Relaxed structures from a DFT study of (2,4-dimethylpentadienyl)(ethylcyclopentadienyl)ruthenium adsorbed on Si(100)-(2×1), with one Cl on each dimer atom

They can include metastable forms and reference structures, such as a clean host or a free molecule. Learned potentials proposed many of the starting structures, and made any amorphous part.

A slab (C14Cl8H36RuSi56), relaxed in r2SCAN+rVV10 with the first 32 atoms held:
115
Lattice="10.8715 0 0 0 10.8715 0 0 0 35" pbc="T T F"
H 0.805 0.805 5.004
H 6.24 0.804 5
H 1.913 1.913 5.004
H 7.35 1.914 5
H 3.523 3.523 5.004
H 8.958 3.522 5
H 4.63 4.63 5.004
H 10.068 4.632 5
H 0.804 6.24 5
H 6.241 6.241 5.004
H 7.348 7.348 5.004
H 1.914 7.35 5
H 3.522 8.958 5
H 8.959 8.959 5.004
H 4.632 10.068 5
H 10.066 10.066 5.004
Si 0 0 5.927
Si 5.436 0 5.927
Si 2.718 2.718 5.927
Si 8.154 2.718 5.927
Si 0 5.436 5.927
Si 5.436 5.436 5.927
Si 2.718 8.154 5.927
Si 8.154 8.154 5.927
Si 4.077 1.359 7.286
Si 9.513 1.359 7.286
Si 1.359 4.077 7.286
Si 6.795 4.077 7.286
Si 4.077 6.795 7.286
Si 9.513 6.795 7.286
Si 1.359 9.513 7.286
Si 6.795 9.513 7.286
Si 8.132 0.022 8.642
Si 5.458 2.696 8.643
Si 10.851 2.739 8.643
Si 8.177 5.413 8.643
Si 2.697 5.457 8.642
Si 0.024 8.131 8.642
Si 5.414 8.176 8.642
Si 2.739 10.851 8.644
Si 1.359 1.359 9.926
Si 4.076 4.075 9.923
Si 6.794 6.793 9.92
Si 9.515 9.514 9.919
Si 6.796 1.36 10.076
Si 9.514 4.076 10.078
Si 1.36 6.793 10.077
Si 4.076 9.512 10.076
Si 2.718 2.718 11.25
Si 5.436 5.434 11.243
Si 8.157 8.152 11.237
Si 0 10.87 11.246
Si 5.435 0.003 11.47
Si 8.156 2.717 11.475
Si 0.004 5.433 11.476
Si 2.717 8.152 11.473
Si 9.582 1.295 12.728
Si 4.011 1.421 12.727
Si 1.426 4.011 12.735
Si 6.73 4.141 12.725
Si 4.142 6.727 12.723
Si 9.448 6.859 12.72
Si 6.864 9.45 12.711
Si 1.294 9.577 12.724
Si 2.221 0.493 13.945
Si 0.512 2.206 13.944
Si 4.934 3.218 13.937
Si 3.227 4.933 13.944
Si 7.651 5.941 13.934
Si 5.946 7.654 13.919
Si 10.366 8.656 13.933
Si 8.657 10.367 13.932
Cl 5.455 8.182 15.849
Cl 0.021 2.693 15.886
Cl 5.433 2.71 15.873
Cl 2.746 5.444 15.883
Cl 8.134 5.452 15.877
Cl 10.841 8.146 15.874
Cl 2.7 10.846 15.88
Cl 8.152 10.858 15.87
H 5.32 10.729 17.406
H 2.094 8.289 17.799
H 3.796 7.705 17.948
H 0.977 9.688 18.134
H 3.691 1.822 18.241
C 5.073 0.081 18.433
C 2.967 8.214 18.431
H 0.94 0.518 18.744
H 6.472 8.546 18.682
H 8.203 10.383 18.779
C 4.224 1.131 18.877
C 1.282 10.371 18.913
Ru 3.355 10.064 19.502
H 8.758 8.93 19.612
C 6.59 9.161 19.58
C 8.012 9.728 19.63
C 5.557 10.242 19.584
C 2.874 7.983 19.836
H 4.693 6.851 19.925
C 4.172 1.091 20.301
C 1.343 9.97 20.28
H 6.43 8.501 20.437
H 3.281 6.004 20.542
C 3.776 6.98 20.501
H 8.159 10.315 20.539
C 4.992 0.006 20.736
C 2.037 8.784 20.671
H 3.612 1.763 20.933
H 0.82 1.031 21.049
C 0.804 10.86 21.367
H 4.039 7.27 21.52
H 10.632 10.601 21.575
H 2.119 8.607 21.74
H 5.182 10.597 21.763
H 1.369 10.767 22.296

A slab (C14Cl8H36RuSi56), relaxed in r2SCAN+rVV10 with the first 32 atoms held:
115
Lattice="10.8715 0 0 0 10.8715 0 0 0 35" pbc="T T F"
H 0.805 0.805 5.004
H 6.24 0.804 5
H 1.913 1.913 5.004
H 7.35 1.914 5
H 3.523 3.523 5.004
H 8.958 3.522 5
H 4.63 4.63 5.004
H 10.068 4.632 5
H 0.804 6.24 5
H 6.241 6.241 5.004
H 7.348 7.348 5.004
H 1.914 7.35 5
H 3.522 8.958 5
H 8.959 8.959 5.004
H 4.632 10.068 5
H 10.066 10.066 5.004
Si 0 0 5.927
Si 5.436 0 5.927
Si 2.718 2.718 5.927
Si 8.154 2.718 5.927
Si 0 5.436 5.927
Si 5.436 5.436 5.927
Si 2.718 8.154 5.927
Si 8.154 8.154 5.927
Si 4.077 1.359 7.286
Si 9.513 1.359 7.286
Si 1.359 4.077 7.286
Si 6.795 4.077 7.286
Si 4.077 6.795 7.286
Si 9.513 6.795 7.286
Si 1.359 9.513 7.286
Si 6.795 9.513 7.286
Si 8.132 0.022 8.642
Si 5.458 2.696 8.643
Si 10.85 2.74 8.642
Si 8.175 5.415 8.643
Si 2.697 5.458 8.642
Si 0.022 8.132 8.643
Si 5.415 8.175 8.642
Si 2.74 10.849 8.642
Si 1.36 1.36 9.919
Si 4.079 4.08 9.922
Si 6.796 6.796 9.925
Si 9.511 9.512 9.922
Si 6.796 1.36 10.076
Si 9.513 4.078 10.076
Si 1.36 6.795 10.076
Si 4.079 9.511 10.076
Si 0 0.001 11.239
Si 2.719 2.72 11.239
Si 5.438 5.437 11.248
Si 8.155 8.154 11.248
Si 8.154 2.719 11.473
Si 0 5.437 11.473
Si 2.721 8.152 11.473
Si 5.439 10.869 11.472
Si 9.578 1.293 12.721
Si 4.015 1.426 12.715
Si 1.426 4.013 12.72
Si 6.734 4.144 12.729
Si 4.144 6.729 12.73
Si 9.45 6.862 12.727
Si 6.86 9.447 12.73
Si 1.292 9.577 12.716
Si 2.215 0.507 13.918
Si 0.505 2.214 13.928
Si 4.935 3.218 13.934
Si 3.224 4.926 13.934
Si 7.655 5.942 13.942
Si 5.94 7.65 13.945
Si 10.376 8.656 13.94
Si 8.664 10.365 13.935
Cl 2.711 0.014 15.855
Cl 0.016 2.697 15.872
Cl 5.427 2.717 15.871
Cl 2.728 5.395 15.879
Cl 8.163 5.451 15.879
Cl 5.431 8.138 15.881
Cl 0.017 8.199 15.879
Cl 8.179 10.864 15.876
H 0.247 10.776 17.536
H 2.693 7.59 17.76
H 3.298 9.271 18.024
H 1.275 6.468 18.051
H 9.15 9.185 18.43
C 2.782 8.415 18.453
C 0.062 10.517 18.567
H 10.445 6.431 18.665
H 2.557 0.923 18.763
H 0.78 2.705 18.786
C 0.6 6.742 18.849
C 9.88 9.691 19.045
H 2.236 3.251 19.623
Ru 0.955 8.766 19.562
C 0.835 0.091 19.695
C 1.946 1.089 19.656
C 1.418 2.528 19.653
C 3.026 8.223 19.846
H 4.196 10.009 20.046
C 1.01 6.71 20.214
H 2.599 0.94 20.52
H 0.822 2.719 20.547
C 9.979 9.615 20.465
C 2.215 7.351 20.634
H 5.02 8.543 20.555
C 4.054 9.058 20.559
C 0.232 10.398 20.865
H 9.943 6.19 20.969
H 9.322 9.06 21.116
C 0.117 6.125 21.274
H 0.348 5.065 21.416
H 3.779 9.256 21.597
H 2.405 7.36 21.704
H 0.564 10.561 21.881
H 0.233 6.63 22.235

A slab (C14Cl8H36RuSi56), relaxed in r2SCAN+rVV10 with the first 32 atoms held:
115
Lattice="10.8715 0 0 0 10.8715 0 0 0 35" pbc="T T F"
H 0.805 0.805 5.004
H 6.24 0.804 5
H 1.913 1.913 5.004
H 7.35 1.914 5
H 3.523 3.523 5.004
H 8.958 3.522 5
H 4.63 4.63 5.004
H 10.068 4.632 5
H 0.804 6.24 5
H 6.241 6.241 5.004
H 7.348 7.348 5.004
H 1.914 7.35 5
H 3.522 8.958 5
H 8.959 8.959 5.004
H 4.632 10.068 5
H 10.066 10.066 5.004
Si 0 0 5.927
Si 5.436 0 5.927
Si 2.718 2.718 5.927
Si 8.154 2.718 5.927
Si 0 5.436 5.927
Si 5.436 5.436 5.927
Si 2.718 8.154 5.927
Si 8.154 8.154 5.927
Si 4.077 1.359 7.286
Si 9.513 1.359 7.286
Si 1.359 4.077 7.286
Si 6.795 4.077 7.286
Si 4.077 6.795 7.286
Si 9.513 6.795 7.286
Si 1.359 9.513 7.286
Si 6.795 9.513 7.286
Si 8.132 0.022 8.642
Si 5.457 2.697 8.643
Si 10.85 2.74 8.642
Si 8.174 5.416 8.642
Si 2.696 5.458 8.642
Si 0.021 8.133 8.643
Si 5.413 8.177 8.641
Si 2.739 10.851 8.642
Si 1.357 1.358 9.921
Si 4.076 4.079 9.923
Si 6.795 6.799 9.921
Si 9.512 9.515 9.923
Si 6.794 1.359 10.076
Si 9.511 4.078 10.074
Si 1.36 6.796 10.076
Si 4.077 9.514 10.076
Si 10.87 0.002 11.244
Si 2.716 2.717 11.24
Si 5.434 5.443 11.241
Si 8.152 8.157 11.244
Si 5.436 0 11.473
Si 8.154 2.719 11.47
Si 10.869 5.438 11.469
Si 2.717 8.157 11.472
Si 9.576 1.295 12.725
Si 4.011 1.426 12.721
Si 1.418 4.01 12.716
Si 6.73 4.147 12.714
Si 4.142 6.735 12.725
Si 9.449 6.864 12.721
Si 6.858 9.448 12.728
Si 1.292 9.58 12.724
Si 2.213 0.507 13.931
Si 0.503 2.215 13.936
Si 4.929 3.233 13.918
Si 3.212 4.934 13.92
Si 7.654 5.94 13.928
Si 5.941 7.648 13.94
Si 10.367 8.66 13.937
Si 8.656 10.369 13.936
Cl 2.715 0.02 15.87
Cl 0.008 2.697 15.878
Cl 5.428 2.78 15.867
Cl 2.694 5.413 15.856
Cl 8.171 5.44 15.861
Cl 5.456 8.135 15.886
Cl 10.862 8.168 15.875
Cl 8.161 10.866 15.876
H 7.708 2.615 17.573
H 5.827 0.538 17.713
H 3.507 2.26 17.84
H 6.57 4.569 18.037
H 4.56 5.697 17.985
H 4.596 10.216 18.026
C 5.315 0.008 18.523
C 8.093 2.501 18.587
H 9.137 2.833 18.588
H 6.878 9.384 18.631
H 8.097 1.44 18.842
C 3.692 2.028 18.878
C 4.607 5.992 19.034
C 6.541 4.4 19.109
H 4.958 7.029 19.078
C 6.31 10.03 19.303
C 4.553 0.989 19.36
H 3.599 5.975 19.45
C 7.306 3.297 19.593
C 5.528 5.105 19.825
H 7.017 10.652 19.855
C 3.076 2.664 19.997
H 2.359 3.47 19.956
H 5.801 9.39 20.027
Ru 5.231 2.992 20.152
C 4.463 1.007 20.787
C 7.235 2.887 20.96
H 7.663 1.908 21.163
C 3.557 2.025 21.185
C 5.309 4.87 21.215
H 5.012 0.366 21.459
H 4.375 5.268 21.604
H 7.383 3.587 21.77
H 6.118 4.902 21.932
H 3.283 2.269 22.2

A slab (C14Cl8H36RuSi56), relaxed in r2SCAN+rVV10 with the first 32 atoms held:
115
Lattice="10.8715 0 0 0 10.8715 0 0 0 35" pbc="T T F"
H 0.805 0.805 5.004
H 6.24 0.804 5
H 1.913 1.913 5.004
H 7.35 1.914 5
H 3.523 3.523 5.004
H 8.958 3.522 5
H 4.63 4.63 5.004
H 10.068 4.632 5
H 0.804 6.24 5
H 6.241 6.241 5.004
H 7.348 7.348 5.004
H 1.914 7.35 5
H 3.522 8.958 5
H 8.959 8.959 5.004
H 4.632 10.068 5
H 10.066 10.066 5.004
Si 0 0 5.927
Si 5.436 0 5.927
Si 2.718 2.718 5.927
Si 8.154 2.718 5.927
Si 0 5.436 5.927
Si 5.436 5.436 5.927
Si 2.718 8.154 5.927
Si 8.154 8.154 5.927
Si 4.077 1.359 7.286
Si 9.513 1.359 7.286
Si 1.359 4.077 7.286
Si 6.795 4.077 7.286
Si 4.077 6.795 7.286
Si 9.513 6.795 7.286
Si 1.359 9.513 7.286
Si 6.795 9.513 7.286
Si 8.132 0.022 8.641
Si 5.457 2.696 8.642
Si 10.85 2.74 8.643
Si 8.175 5.415 8.643
Si 2.697 5.457 8.642
Si 0.022 8.132 8.642
Si 5.414 8.175 8.644
Si 2.739 10.851 8.643
Si 1.359 1.36 9.923
Si 4.077 4.077 9.922
Si 6.794 6.793 9.925
Si 9.512 9.512 9.919
Si 6.794 1.358 10.076
Si 9.512 4.077 10.078
Si 1.36 6.794 10.075
Si 4.077 9.512 10.077
Si 2.719 2.719 11.245
Si 5.435 5.433 11.248
Si 8.154 8.154 11.243
Si 10.87 10.87 11.241
Si 5.435 0.001 11.473
Si 8.151 2.717 11.473
Si 0.002 5.436 11.472
Si 2.718 8.152 11.473
Si 9.577 1.294 12.721
Si 4.01 1.423 12.725
Si 1.426 4.013 12.726
Si 6.727 4.137 12.729
Si 4.142 6.728 12.727
Si 9.45 6.86 12.722
Si 6.86 9.448 12.723
Si 1.293 9.579 12.719
Si 2.215 0.498 13.936
Si 0.506 2.211 13.929
Si 4.928 3.218 13.943
Si 3.22 4.934 13.945
Si 7.655 5.935 13.933
Si 5.947 7.644 13.931
Si 10.366 8.661 13.931
Si 8.656 10.37 13.934
Cl 2.68 0 15.877
Cl 0.008 2.707 15.868
Cl 5.41 2.71 15.883
Cl 2.726 5.442 15.881
Cl 8.152 5.443 15.871
Cl 5.474 8.129 15.877
Cl 10.854 8.179 15.874
Cl 8.164 10.864 15.876
H 3.414 8.543 17.797
H 0.271 0.268 17.907
H 4.7 9.832 17.92
H 2.228 2.088 18.057
H 1.683 8.192 18.165
H 5.009 0.65 18.485
C 2.623 8.595 18.532
H 9.175 9.928 18.659
C 4.584 10.548 18.72
C 0.761 0.588 18.815
C 1.799 1.554 18.891
H 10.39 8.674 18.867
C 9.636 9.263 19.391
Ru 2.599 10.491 19.593
H 8.863 8.582 19.751
C 2.87 8.372 19.92
C 0.486 0.1 20.134
C 4.671 10.165 20.091
C 2.191 1.673 20.26
H 0.959 7.473 20.302
C 10.251 10.047 20.542
H 2.951 2.336 20.646
C 3.906 9.075 20.607
H 5.522 1.157 20.732
H 2.332 6.462 20.724
C 1.961 7.491 20.732
C 1.386 0.773 21.023
H 9.468 10.645 21.025
C 5.459 0.122 21.07
H 6.483 10.613 21.14
H 10.619 9.363 21.312
H 3.956 8.922 21.682
H 1.89 7.817 21.771
H 5.022 0.106 22.07
H 1.414 0.649 22.096

The free adsorbate (C14H20Ru), relaxed in r2SCAN+rVV10:
35
C14H20Ru
Ru -0.554 0.35 -0.316
C 1.175 1.19 -1.396
C 1.641 0.521 -0.214
C 2.657 -0.573 -0.169
C 4.087 -0.03 -0.223
C 1.068 1.204 0.907
C 0.257 2.273 0.42
C 0.329 2.259 -1.006
H 1.421 0.916 -2.411
H 2.52 -1.159 0.744
H 2.494 -1.257 -1.007
H 4.28 0.635 0.62
H 4.25 0.54 -1.139
H 4.818 -0.84 -0.192
H 1.249 0.965 1.945
H -0.303 2.975 1.018
H -0.192 2.928 -1.674
C -0.926 -1.467 -1.431
C -1.016 -1.737 -0.031
C -0.112 -2.75 0.616
C -1.863 -0.963 0.82
C -2.561 0.228 0.455
C -3.106 1.09 1.563
C -2.618 0.66 -0.903
H -0.085 -1.942 -1.931
H -1.805 -1.399 -2.056
H 0.811 -2.86 0.046
H -0.6 -3.729 0.633
H 0.142 -2.48 1.643
H -1.786 -1.168 1.885
H -2.545 0.971 2.491
H -4.151 0.831 1.761
H -3.083 2.141 1.273
H -2.928 -0.004 -1.697
H -2.961 1.682 -1.043
